Relaxed surfaces of Y3VO6 (R-3)

Miller indices refer to the conventional cell with roughly a = 9.5 Å, c = 10.9 Å. A slab's termination, or an adsorbate's site, needn't be the most stable one. Unless it was free, the lattice is the bulk crystal's, which may come from another functional.

A (01-12) slab with H added as an adsorbate (1 H, 24 O, 4 V and 12 Y atoms, net moment 9 μB), relaxed in r2SCAN+U with the first 13 atoms held:
41
Lattice="6.486 0 0 0 9.382 0 0 0 25.2467" pbc="T T F"
O 5.684 0.879 6.415
Y 4.487 2.117 7.523
O 3.543 8.261 7.635
Y 5.807 8.596 7.647
O 5.676 6.312 8.03
O 2.523 1.706 8.257
Y 3.501 6.283 8.427
O 4.32 4.071 8.691
O 4.899 0.687 9.135
V 6.148 4.825 9.081
V 2.887 9.363 9.132
O 1.615 5.283 9.227
O 0.917 8.66 9.223
Y 2.414 3.209 9.901
O 0.175 3.124 10.219
O 3.291 7.554 10.179
Y 0.031 0.867 10.61
Y 1.138 7.018 10.735
O 5.761 5.699 10.833
O 2.28 1.054 10.878
O 3.375 3.533 11.852
O 6.261 8.399 11.898
Y 4.408 7.087 12.017
Y 5.562 3.846 12.125
O 5.463 1.573 12.574
O 2.245 6.631 12.599
Y 3.225 1.471 12.841
O 4.726 5.472 13.516
V 2.7 4.731 13.61
O 3.994 8.8 13.553
O 0.629 3.99 13.705
V 5.917 9.26 13.658
O 1.273 0.634 14.078
Y 2.111 7.804 14.389
O 3.087 2.834 14.609
O 6.386 7.787 14.75
Y 6.272 5.587 15.063
Y 1.138 2.534 15.151
O 1.925 5.886 15.287
O 6.224 3.77 16.488
H 5.354 3.446 16.739

A (01-12) slab with H added as an adsorbate (1 H, 24 O, 4 V and 12 Y atoms, net moment 9 μB), relaxed in r2SCAN+U with the first 13 atoms held:
41
Lattice="6.486 0 0 0 9.382 0 0 0 25.2467" pbc="T T F"
O 5.684 0.879 6.415
Y 4.487 2.117 7.523
O 3.543 8.261 7.635
Y 5.807 8.596 7.647
O 5.676 6.312 8.03
O 2.523 1.706 8.257
Y 3.501 6.283 8.427
O 4.32 4.071 8.691
O 4.899 0.687 9.135
V 6.148 4.825 9.081
V 2.887 9.363 9.132
O 1.615 5.283 9.227
O 0.917 8.66 9.223
Y 2.385 3.195 9.877
O 0.15 3.101 10.16
O 3.259 7.548 10.196
Y 0.046 0.84 10.641
Y 1.114 7.015 10.749
O 5.725 5.723 10.802
O 2.302 1.041 10.882
O 3.311 3.535 11.82
O 6.199 8.388 11.832
Y 5.5 3.852 11.988
Y 4.371 7.086 12.017
O 5.584 1.697 12.724
O 2.204 6.528 12.656
Y 3.268 1.368 12.876
O 0.64 4.245 13.414
V 2.646 4.626 13.504
O 4.52 5.34 13.502
O 3.971 8.675 13.54
V 5.991 9.133 13.74
O 1.472 0.435 13.967
O 2.752 2.932 14.374
Y 2.153 7.798 14.441
Y 0.651 2.419 14.695
O 6.484 7.635 14.898
Y 6.141 5.467 15.018
O 2.131 5.689 15.333
O 6.316 3.71 16.093
H 2.292 5.077 16.058

A (01-12) slab with H added as an adsorbate (1 H, 24 O, 4 V and 12 Y atoms, net moment 9 μB), relaxed in r2SCAN+U with the first 13 atoms held:
41
Lattice="6.486 0 0 0 9.382 0 0 0 25.2467" pbc="T T F"
O 5.684 0.879 6.415
Y 4.487 2.117 7.523
O 3.543 8.261 7.635
Y 5.807 8.596 7.647
O 5.676 6.312 8.03
O 2.523 1.706 8.257
Y 3.501 6.283 8.427
O 4.32 4.071 8.691
O 4.899 0.687 9.135
V 6.148 4.825 9.081
V 2.887 9.363 9.132
O 1.615 5.283 9.227
O 0.917 8.66 9.223
Y 2.397 3.204 9.904
O 0.17 3.117 10.186
O 3.285 7.559 10.186
Y 0.021 0.845 10.628
Y 1.121 7.015 10.725
O 5.745 5.688 10.832
O 2.297 1.059 10.879
O 3.27 3.578 11.934
O 6.266 8.388 11.878
Y 4.404 7.106 12.022
Y 5.538 3.812 12.067
O 5.406 1.623 12.505
O 2.231 6.528 12.578
Y 3.213 1.38 12.84
O 0.769 3.992 13.508
O 4.605 5.372 13.509
O 3.895 8.722 13.493
V 2.678 4.76 13.576
V 5.913 9.253 13.734
O 1.391 0.618 14.095
Y 2.044 7.791 14.366
O 3.131 2.953 14.698
O 6.386 7.687 14.854
Y 6.229 5.487 15.027
Y 0.921 2.51 15.096
O 2.003 5.719 15.129
H 3.938 3.112 15.231
O 5.9 3.604 15.989

A (01-12) slab with H added as an adsorbate (1 H, 24 O, 4 V and 12 Y atoms, net moment 9 μB), relaxed in r2SCAN+U with the first 13 atoms held:
41
Lattice="6.486 0 0 0 9.382 0 0 0 25.2467" pbc="T T F"
O 5.684 0.879 6.415
Y 4.487 2.117 7.523
O 3.543 8.261 7.635
Y 5.807 8.596 7.647
O 5.676 6.312 8.03
O 2.523 1.706 8.257
Y 3.501 6.283 8.427
O 4.32 4.071 8.691
O 4.899 0.687 9.135
V 6.148 4.825 9.081
V 2.887 9.363 9.132
O 1.615 5.283 9.227
O 0.917 8.66 9.223
Y 2.414 3.211 9.901
O 0.178 3.117 10.204
O 3.291 7.556 10.178
Y 0.024 0.862 10.61
Y 1.138 7.019 10.739
O 5.759 5.703 10.825
O 2.287 1.043 10.88
O 3.361 3.504 11.872
O 6.264 8.409 11.901
Y 4.412 7.099 12.022
Y 5.571 3.841 12.105
O 5.428 1.578 12.568
O 2.248 6.647 12.599
Y 3.196 1.444 12.822
O 4.728 5.458 13.481
O 3.979 8.81 13.549
O 0.723 3.983 13.588
V 2.706 4.77 13.579
V 5.921 9.269 13.672
O 1.274 0.68 14.083
Y 2.087 7.793 14.419
O 3.234 2.903 14.744
O 6.382 7.798 14.744
Y 6.229 5.519 15.069
Y 1.025 2.614 15.18
H 4.045 3.104 15.251
O 1.916 5.851 15.266
O 5.945 3.622 16.055

A (01-12) slab with H added as an adsorbate (1 H, 24 O, 4 V and 12 Y atoms, net moment 9 μB), relaxed in r2SCAN+U with the first 13 atoms held:
41
Lattice="6.486 0 0 0 9.382 0 0 0 25.2467" pbc="T T F"
O 5.684 0.879 6.415
Y 4.487 2.117 7.523
O 3.543 8.261 7.635
Y 5.807 8.596 7.647
O 5.676 6.312 8.03
O 2.523 1.706 8.257
Y 3.501 6.283 8.427
O 4.32 4.071 8.691
O 4.899 0.687 9.135
V 6.148 4.825 9.081
V 2.887 9.363 9.132
O 1.615 5.283 9.227
O 0.917 8.66 9.223
Y 2.394 3.215 9.894
O 0.16 3.114 10.206
O 3.327 7.591 10.176
Y 0.009 0.865 10.655
Y 1.152 6.987 10.677
O 5.761 5.706 10.829
O 2.237 1.1 10.875
O 3.277 3.65 11.873
Y 4.443 7.103 12.047
Y 5.546 3.843 12.139
O 0.034 8.295 12.175
O 5.303 1.61 12.425
O 2.319 6.41 12.42
Y 3.102 1.543 12.847
O 3.759 8.788 13.427
O 4.687 5.456 13.528
V 2.678 4.762 13.593
V 5.74 0.047 13.731
O 0.662 3.943 13.667
Y 1.802 7.895 13.973
O 1.237 0.725 14.185
O 3.124 3.074 14.515
O 1.905 5.963 14.966
Y 6.224 5.419 15.151
O 6.18 7.84 15.169
Y 1.207 2.605 15.328
H 6.251 8.236 16.043
O 6.424 3.828 16.426

A (01-12) slab with H added as an adsorbate (1 H, 24 O, 4 V and 12 Y atoms, net moment 9 μB), relaxed in r2SCAN+U with the first 13 atoms held:
41
Lattice="6.486 0 0 0 9.382 0 0 0 25.2467" pbc="T T F"
O 5.684 0.879 6.415
Y 4.487 2.117 7.523
O 3.543 8.261 7.635
Y 5.807 8.596 7.647
O 5.676 6.312 8.03
O 2.523 1.706 8.257
Y 3.501 6.283 8.427
O 4.32 4.071 8.691
O 4.899 0.687 9.135
V 6.148 4.825 9.081
V 2.887 9.363 9.132
O 1.615 5.283 9.227
O 0.917 8.66 9.223
Y 2.389 3.203 9.896
O 0.159 3.119 10.185
O 3.28 7.559 10.19
Y 0.029 0.85 10.635
Y 1.123 7.011 10.72
O 5.745 5.7 10.823
O 2.294 1.07 10.881
O 3.263 3.608 11.896
O 6.274 8.381 11.888
Y 4.404 7.085 12.018
Y 5.5 3.836 12.06
O 5.451 1.629 12.547
O 2.233 6.466 12.576
Y 3.238 1.402 12.859
O 4.627 5.403 13.532
O 3.915 8.7 13.503
O 0.601 4.036 13.579
V 2.637 4.683 13.598
V 5.913 9.226 13.735
O 1.401 0.546 14.034
Y 2.076 7.764 14.338
O 2.914 2.93 14.508
O 6.393 7.692 14.87
Y 0.916 2.426 14.952
Y 6.224 5.551 15.022
O 1.973 5.728 15.139
O 6.111 3.687 16.353
H 5.264 3.38 16.687

A (01-12) slab (24 O, 4 V and 12 Y atoms, net moment 8 μB), relaxed in r2SCAN+U with the first 13 atoms held:
40
Lattice="6.486 0 0 0 9.382 0 0 0 25.2467" pbc="T T F"
O 5.684 0.879 6.415
Y 4.487 2.117 7.523
O 3.543 8.261 7.635
Y 5.807 8.596 7.647
O 5.676 6.312 8.03
O 2.523 1.706 8.257
Y 3.501 6.283 8.427
O 4.32 4.071 8.691
O 4.899 0.687 9.135
V 6.148 4.825 9.081
V 2.887 9.363 9.132
O 1.615 5.283 9.227
O 0.917 8.66 9.223
Y 2.399 3.211 9.896
O 0.164 3.12 10.203
O 3.301 7.558 10.187
Y 0.023 0.863 10.619
Y 1.145 7.008 10.722
O 5.77 5.691 10.838
O 2.279 1.076 10.874
O 3.299 3.616 11.872
O 6.293 8.385 11.908
Y 4.433 7.067 12.025
Y 5.554 3.83 12.128
O 5.414 1.573 12.544
O 2.277 6.517 12.56
Y 3.179 1.482 12.851
O 4.661 5.414 13.523
O 3.964 8.792 13.519
O 0.679 4.005 13.611
V 2.692 4.712 13.615
V 5.915 9.251 13.667
O 1.258 0.621 14.053
Y 2.078 7.792 14.32
O 3.054 2.986 14.49
O 6.388 7.761 14.716
Y 6.257 5.478 15.099
O 2.035 5.814 15.112
Y 1.09 2.575 15.222
O 6.381 3.814 16.33
